Relaxed crystal structures

Pt2HgPo3 (P-3m1), relaxed in r2SCAN+rVV10:
{"group": "P-3m1", "cell": {"a": 8.132, "c": 5.56}, "sites": [["Pt", "1a", 0, 0, 0], ["Pt", "3e", 0.5, 0, 0], ["Hg", "2d", "1/3", "2/3", 0.2927], ["Po", "6i", 0.1714, 0.8286, 0.7458]]}

PtTe (P-3m1), relaxed in r2SCAN+rVV10:
{"group": "P-3m1", "cell": {"a": 3.952, "c": 7.62}, "sites": [["Pt", "2d", "1/3", "2/3", 0.0974], ["Te", "2c", 0, 0, 0.2607]]}

Pt3Te4 (P-3m1), relaxed in r2SCAN+rVV10:
{"group": "P-3m1", "cell": {"a": 3.964, "c": 12.702}, "sites": [["Pt", "2d", "1/3", "2/3", 0.058], ["Te", "2c", 0, 0, 0.1557], ["Pt", "1b", 0, 0, 0.5], ["Te", "2d", "1/3", "2/3", 0.6107]]}

Y2PtI2 (P-3m1), relaxed in r2SCAN+rVV10:
{"group": "P-3m1", "cell": {"a": 4.093, "c": 10.836}, "sites": [["Pt", "1a", 0, 0, 0], ["Y", "2d", "1/3", "2/3", 0.1438], ["I", "2d", "1/3", "2/3", 0.6607]]}

PtTh2Cl2 (P-3m1), relaxed in r2SCAN+rVV10:
{"group": "P-3m1", "cell": {"a": 4.153, "c": 9.528}, "sites": [["Pt", "1a", 0, 0, 0], ["Th", "2d", "1/3", "2/3", 0.1714], ["Cl", "2d", "1/3", "2/3", 0.6423]]}

Th3Pt2Cl2 (P-3m1), relaxed in r2SCAN+rVV10:
{"group": "P-3m1", "cell": {"a": 3.992, "c": 14.083}, "sites": [["Th", "1a", 0, 0, 0], ["Pt", "2d", "1/3", "2/3", 0.1405], ["Th", "2c", 0, 0, 0.2644], ["Cl", "2d", "1/3", "2/3", 0.6003]]}

PtTh2NCl (P-3m1), relaxed in r2SCAN+rVV10:
{"group": "P-3m1", "cell": {"a": 4.038, "c": 17.161}, "sites": [["Th", "2d", "1/3", "2/3", 0.0852], ["N", "2d", "1/3", "2/3", 0.9471], ["Pt", "2c", 0, 0, 0.221], ["Th", "2d", "1/3", "2/3", 0.6905], ["Cl", "2d", "1/3", "2/3", 0.419]]}

PtTh2OCl (P-3m1), relaxed in r2SCAN+rVV10:
{"group": "P-3m1", "cell": {"a": 4.037, "c": 16.869}, "sites": [["Th", "2d", "1/3", "2/3", 0.0933], ["O", "2d", "1/3", "2/3", 0.9536], ["Pt", "2c", 0, 0, 0.2101], ["Th", "2d", "1/3", "2/3", 0.6936], ["Cl", "2d", "1/3", "2/3", 0.4171]]}

Os2Pt2H (P-3m1), relaxed in r2SCAN+rVV10:
{"group": "P-3m1", "cell": {"a": 2.75, "c": 19.381}, "sites": [["Os", "2d", "1/3", "2/3", 0.0553], ["Os", "2d", "1/3", "2/3", 0.836], ["Pt", "2d", "1/3", "2/3", 0.2789], ["Pt", "2c", 0, 0, 0.4033], ["H", "2d", "1/3", "2/3", 0.5504]]}

PtTh2F2 (P-3m1), relaxed in r2SCAN+rVV10:
{"group": "P-3m1", "cell": {"a": 4.135, "c": 7.011}, "sites": [["Pt", "1a", 0, 0, 0], ["Th", "2d", "1/3", "2/3", 0.2352], ["F", "2d", "1/3", "2/3", 0.5908]]}

PtTh2Cl2 (P-3m1), relaxed in r2SCAN:
{"group": "P-3m1", "cell": {"a": 4.168, "c": 9.882}, "sites": [["Pt", "1a", 0, 0, 0], ["Th", "2d", "1/3", "2/3", 0.1655], ["Cl", "2d", "1/3", "2/3", 0.6536]]}

PtTh2Cl2 (R-3m), relaxed in r2SCAN+rVV10:
{"group": "R-3m", "cell": {"a": 4.145, "c": 28.827}, "sites": [["Pt", "3a", 0, 0, 0], ["Th", "6c", 0, 0, 0.3901], ["Cl", "6c", 0, 0, 0.2146]]}

PtTh2Cl2 (R-3m), relaxed in r2SCAN+rVV10:
{"group": "R-3m", "cell": {"a": 3.907, "c": 31.089}, "sites": [["Pt", "3a", 0, 0, 0], ["Th", "6c", 0, 0, 0.3919], ["Cl", "6c", 0, 0, 0.1208]]}
